Relaxed point defects in MgSiN2 (Pna21)

Each is one defect in a periodic cell, named by the atoms that it adds and removes. Nearby atoms may have rearranged, and its site needn't be the most stable one. Unless it was free, the lattice is the bulk crystal's, which may come from another functional.

Si in place of one Mg atom (Mg15N32Si17, charge +2), loosely relaxed in r2SCAN+rVV10:
64
Lattice="-5.2636 -6.4473 4.9766 5.2636 -6.4473 4.9766 -5.2636 6.4473 4.9766" pbc="T T T"
N -2.06 -0.996 1.995
N 0.565 -2.206 2.083
Si -0.383 -0.778 2.474
N -2.9 -2.617 4.161
N -0.31 -0.513 4.201
N -3.215 -5.454 4.526
N 2.061 -5.441 4.502
N -0.592 -4.311 4.488
N -3.153 1.044 4.537
Mg -4.815 -2.453 4.903
Mg 0.425 -2.406 4.858
Mg -2.212 -0.792 4.925
Mg -4.822 4.034 4.946
Si 0.41 -5.654 4.982
Si -4.904 -5.637 4.963
Si -2.272 -4.052 4.954
Si 2.998 -4.018 4.97
Si -4.865 0.817 4.957
Si -2.278 2.499 4.998
N -5.018 -5.809 6.693
N 0.275 -5.813 6.69
N -2.37 -3.826 6.698
N 2.891 -3.833 6.704
N -5 0.587 6.698
N -2.379 2.64 6.713
N 0.599 -8.651 6.755
N -4.694 -2.247 6.95
N -2.047 -7.439 6.996
N 0.578 -2.199 6.969
N -7.3 -0.989 7.047
N -2.076 -1.015 7.059
Si 2.312 -8.864 7.411
Si -0.376 -7.218 7.412
Mg -3.079 -5.654 7.372
Mg 2.207 -5.647 7.401
Mg -5.708 -4.002 7.366
Mg -0.425 -3.99 7.373
Si -3.039 -2.416 7.422
Si -5.61 -0.86 7.424
Mg -3.06 0.81 7.384
Mg -5.696 2.415 7.385
Si -3.003 -8.835 7.482
Si -0.372 -0.81 7.454
N -0.189 -7.08 9.135
N -2.883 -9.03 9.203
N -8.178 -2.577 9.182
N -3.12 -2.636 9.246
N -0.257 -0.625 9.183
N -5.392 -0.843 9.254
N -0.578 -10.666 9.479
N -3.191 -5.461 9.487
N -0.587 -4.209 9.488
N -5.708 -3.967 9.584
Mg -2.149 -7.239 9.891
Si -4.765 -2.418 9.923
Mg -7.462 -0.789 9.87
Mg -2.184 -0.766 9.851
Si -4.856 -5.609 9.965
Si -2.264 -4.075 9.959
N -5.031 -5.808 11.672
N -2.371 -3.861 11.664
Si -3.012 -8.852 12.424
Mg -3.086 -5.661 12.39
Mg -5.722 -4.015 12.376

One Mg vacancy (Mg39N80Si40, charge -2), relaxed in r2SCAN+rVV10:
159
Lattice="0 12.8947 0 5.2636 6.4473 -9.9533 -10.5272 6.4473 -4.9766" pbc="T T T"
N -5.015 13.528 -13.19
N -2.389 15.504 -13.231
N -5.008 19.968 -13.229
N -2.374 21.944 -13.212
N -2.062 11.899 -12.885
N -4.67 17.138 -12.923
N -2.06 18.357 -12.924
N -4.685 23.563 -12.905
Si -2.998 10.477 -12.45
Si -0.364 12.086 -12.458
Mg -3.08 13.703 -12.496
Mg -3.086 20.127 -12.498
Mg -5.699 21.764 -12.48
Mg -0.435 21.789 -12.534
Si -5.621 12.084 -12.438
Mg -0.493 15.342 -12.449
Mg -5.666 15.393 -12.37
Si -3.001 16.933 -12.428
Si -5.608 18.532 -12.422
Si -0.391 18.549 -12.438
N -2.734 16.724 -10.771
N -5.525 18.817 -10.759
N -2.875 10.291 -10.717
N 2.374 10.279 -10.728
N -5.491 12.232 -10.713
N -0.236 12.255 -10.718
N 2.352 16.73 -10.692
N -0.286 18.747 -10.708
N -0.564 8.681 -10.409
N -3.205 13.884 -10.399
N 2.072 13.882 -10.396
N -5.894 15.004 -10.378
N -0.561 15.075 -10.355
N 2.06 20.341 -10.395
N -3.198 20.363 -10.395
N -5.826 21.607 -10.37
Si -2.251 8.865 -9.956
Si 3.015 8.861 -9.955
Mg -4.795 10.459 -9.996
Mg 0.455 10.454 -10.009
Mg -7.437 12.107 -10.036
Mg -2.178 12.111 -10.023
Mg 3.087 12.09 -10.012
Si -4.899 13.689 -9.957
Si -7.515 15.292 -9.959
Si -2.286 15.323 -9.953
Mg 0.386 16.913 -10.022
Mg -7.329 18.46 -9.995
Mg -2.29 18.512 -10.008
Mg 3.065 18.544 -9.999
Si -4.897 20.151 -9.96
Si 0.363 20.153 -9.955
Si 0.385 13.679 -9.941
Si 2.996 15.303 -9.944
Si -7.518 21.752 -9.947
N 0.265 7.068 -8.221
N -7.649 9.054 -8.219
N -2.365 9.061 -8.22
N 2.919 9.055 -8.228
N -4.986 13.485 -8.221
N 0.29 13.482 -8.208
N -7.666 15.498 -8.229
N -2.374 15.502 -8.214
N 2.891 15.491 -8.212
N -5.014 19.961 -8.222
N 3.209 5.44 -7.899
N -4.685 10.664 -7.902
N 0.582 10.658 -7.913
N -7.318 11.891 -7.927
N -2.046 11.887 -7.908
N 3.22 11.875 -7.93
N 0.57 17.121 -7.911
N -7.321 18.331 -7.894
N -2.063 18.349 -7.911
Mg -5.674 15.371 -7.706
N -4.684 17.127 -7.666
Mg -3.088 7.239 -7.53
Mg 2.209 7.251 -7.52
Mg -5.711 8.876 -7.532
Mg -0.437 8.876 -7.516
Si -8.271 10.485 -7.477
Si -2.999 10.48 -7.456
Si 2.28 10.473 -7.467
Si -5.629 12.083 -7.464
Si -0.356 12.069 -7.455
Mg -8.335 13.688 -7.544
Mg -3.071 13.691 -7.53
Mg 2.226 13.655 -7.493
Mg -0.439 15.31 -7.547
Si -8.263 16.922 -7.46
Si 2.258 16.921 -7.462
Si -0.379 18.537 -7.471
Mg -8.328 20.118 -7.545
Si -3.004 16.927 -7.449
Si -5.626 18.531 -7.444
N -8.167 10.296 -5.754
N -0.272 5.836 -5.74
N -5.568 5.893 -5.705
N -2.893 10.297 -5.724
N 2.37 10.265 -5.745
N -5.523 12.271 -5.735
N -0.25 12.259 -5.725
N -8.156 16.732 -5.732
N -2.804 16.734 -5.713
N 2.362 16.725 -5.734
N -8.477 13.902 -5.454
N -5.842 15.1 -5.456
N 2.029 7.439 -5.424
N -8.479 7.456 -5.44
N -3.218 7.463 -5.413
N -5.842 8.701 -5.429
N -0.584 8.677 -5.413
N -3.196 13.889 -5.422
N 2.09 13.864 -5.396
N -0.549 15.086 -5.425
Mg -4.812 16.916 -5.201
Mg 0.425 4.012 -5.059
Mg -2.197 5.666 -5.036
Si -10.162 7.267 -4.968
Si -4.916 7.286 -4.96
Si 0.358 7.254 -4.98
Si -7.535 8.873 -4.991
Si -2.27 8.871 -4.968
Mg -10.086 10.461 -5.022
Mg -4.83 10.472 -5.018
Mg 0.466 10.458 -5.025
Mg -7.465 12.109 -5.045
Mg -2.182 12.104 -5.027
Si -10.159 13.705 -4.991
Si -4.897 13.708 -4.991
Si 0.397 13.68 -4.972
Si -7.515 15.301 -4.996
Si -2.238 15.297 -4.971
Mg -10.086 16.904 -5.042
Mg -7.472 18.556 -5.035
N 0.244 7.065 -3.251
N -4.999 13.515 -3.254
N -5.019 7.094 -3.228
N -2.384 9.061 -3.238
N 0.257 13.499 -3.242
N -2.358 15.49 -3.241
N -4.681 4.237 -2.993
N 0.57 4.23 -2.959
N -2.061 5.451 -2.939
N -4.705 10.674 -2.912
N 0.566 10.673 -2.922
N -2.066 11.889 -2.92
Mg -0.428 2.428 -2.556
Mg -0.446 8.88 -2.554
Si -3.003 4.029 -2.51
Si -0.373 5.638 -2.496
Mg -3.085 7.243 -2.542
Si -3.018 10.479 -2.469
Si -0.374 12.084 -2.475
Mg -3.077 13.687 -2.543
N -0.255 5.827 -0.773
N -0.265 12.28 -0.745
N -0.572 2.221 -0.474
N -0.584 8.672 -0.463

Mg in place of one Si atom (Mg41N80Si39, charge -2), relaxed in r2SCAN+rVV10:
160
Lattice="0 12.8947 0 5.2636 6.4473 -9.9533 -10.5272 6.4473 -4.9766" pbc="T T T"
N -2.341 15.529 -13.203
N -5.013 19.963 -13.192
N -2.374 21.951 -13.196
N -5.022 13.535 -12.976
N -2.063 11.885 -12.875
N -4.68 17.132 -12.873
N -2.056 18.361 -12.878
N -4.7 23.554 -12.838
Mg -3.093 13.707 -12.546
Mg -5.729 15.326 -12.535
Mg -0.43 15.332 -12.513
Mg -3.081 20.141 -12.502
Mg -5.721 21.778 -12.496
Mg -0.436 21.78 -12.497
Si -3.01 10.481 -12.429
Si -5.627 12.11 -12.374
Si -0.382 12.088 -12.445
Si -2.99 16.93 -12.443
Si -5.635 18.533 -12.437
Si -0.366 18.546 -12.435
N -2.885 10.281 -10.696
N 2.243 10.327 -10.706
N -0.28 12.29 -10.713
N -2.883 16.739 -10.708
N 2.342 16.722 -10.713
N -5.527 18.723 -10.705
N -0.261 18.734 -10.705
N -5.545 12.223 -10.618
N -0.585 8.663 -10.392
N -3.204 13.898 -10.383
N 2.057 13.887 -10.395
N -5.844 15.12 -10.383
N -0.573 15.121 -10.402
N -3.214 20.342 -10.396
N 2.053 20.358 -10.389
N -5.846 21.551 -10.399
Si 2.984 8.928 -9.973
Mg -4.824 10.437 -9.995
Mg 0.378 10.479 -9.985
Mg -7.473 12.086 -10.004
Mg -2.213 12.114 -10.028
Mg 3.071 12.079 -10.018
Si -4.904 13.692 -9.964
Si 0.365 13.705 -9.958
Si -2.263 15.307 -9.956
Si 2.994 15.312 -9.955
Mg -4.823 16.901 -10.026
Mg 0.434 16.915 -10.013
Mg -7.46 18.545 -10.001
Mg 3.104 18.544 -9.986
Mg -2.191 18.554 -10.015
Si -2.266 8.855 -9.946
Si -7.526 15.307 -9.947
Si -4.902 20.147 -9.947
Si 0.381 20.155 -9.947
Si -7.532 21.747 -9.942
N 0.26 7.06 -8.216
N -2.374 9.049 -8.217
N -7.632 9.056 -8.223
N 2.84 9.072 -8.224
N -5.001 13.519 -8.217
N 0.25 13.516 -8.227
N -7.637 15.487 -8.216
N -2.363 15.511 -8.224
N 2.875 15.496 -8.222
N -5.005 19.962 -8.218
N 3.197 5.433 -7.868
N -4.687 10.668 -7.898
N 0.553 10.683 -7.889
N -7.319 11.9 -7.902
N -2.066 11.896 -7.917
N 3.201 11.897 -7.907
N -4.682 17.121 -7.917
N 0.566 17.116 -7.908
N -7.307 18.321 -7.921
N -2.056 18.346 -7.912
Mg -3.076 7.237 -7.511
Mg 2.216 7.242 -7.537
Mg -5.712 8.876 -7.486
Mg -0.436 8.871 -7.522
Si -8.255 10.478 -7.453
Si -3 10.478 -7.462
Si 2.251 10.484 -7.459
Si -5.628 12.093 -7.467
Si -0.382 12.099 -7.461
Mg -8.343 13.683 -7.517
Mg -3.076 13.697 -7.543
Mg 2.182 13.683 -7.522
Mg -5.707 15.328 -7.536
Mg -0.441 15.327 -7.516
Si -8.274 16.92 -7.477
Si -2.996 16.931 -7.467
Si 2.257 16.924 -7.455
Si -5.63 18.533 -7.46
Si -0.367 18.534 -7.459
Mg -8.339 20.122 -7.477
N -5.475 5.833 -5.738
N -0.254 5.826 -5.729
N -8.109 10.294 -5.731
N -2.861 10.289 -5.738
N 2.375 10.288 -5.732
N -5.507 12.29 -5.733
N -0.262 12.293 -5.74
N -8.151 16.727 -5.742
N -2.879 16.738 -5.739
N 2.356 16.714 -5.728
N -8.213 7.431 -5.47
N -3.175 7.439 -5.412
N 2.056 7.447 -5.42
N -5.728 8.73 -5.389
N -0.568 8.663 -5.429
N -8.469 13.894 -5.412
N -3.202 13.908 -5.439
N 2.053 13.888 -5.419
N -5.834 15.121 -5.423
N -0.574 15.116 -5.415
Mg 0.438 10.465 -5.068
Mg -2.188 12.115 -5.051
Mg 0.439 4.008 -5.023
Mg -2.183 5.649 -5.024
Mg -10.144 7.267 -4.996
Si -4.87 7.269 -4.972
Si 0.373 7.255 -4.972
Si -7.455 8.845 -4.991
Si -2.25 8.861 -4.97
Mg -10.056 10.459 -5.034
Mg -4.781 10.497 -5.023
Mg -7.438 12.103 -5.033
Si -10.163 13.704 -4.971
Si -4.883 13.714 -4.975
Si -7.525 15.313 -4.976
Si -2.261 15.314 -4.969
Mg -10.083 16.91 -4.996
Mg -4.813 16.912 -5.045
Mg -7.429 18.55 -5.04
Si 0.366 13.7 -4.949
N -4.998 7.061 -3.242
N 0.248 7.067 -3.241
N -2.378 9.052 -3.242
N -4.993 13.52 -3.243
N 0.243 13.494 -3.23
N -2.396 15.512 -3.247
N -4.708 4.235 -2.962
N 0.594 10.651 -3.017
N -2.082 11.878 -2.998
N 0.591 4.236 -2.944
N -2.056 5.437 -2.925
N -4.696 10.685 -2.927
Mg -0.455 2.438 -2.508
Si -3.032 4.038 -2.476
Si -0.365 5.632 -2.48
Mg -3.068 7.235 -2.542
Mg -0.436 8.899 -2.54
Si -3.006 10.488 -2.489
Si -0.389 12.03 -2.477
Mg -3.046 13.679 -2.525
N -0.252 5.834 -0.753
N -0.346 12.074 -0.812
N -0.673 2.441 -0.5
N -0.578 8.663 -0.438
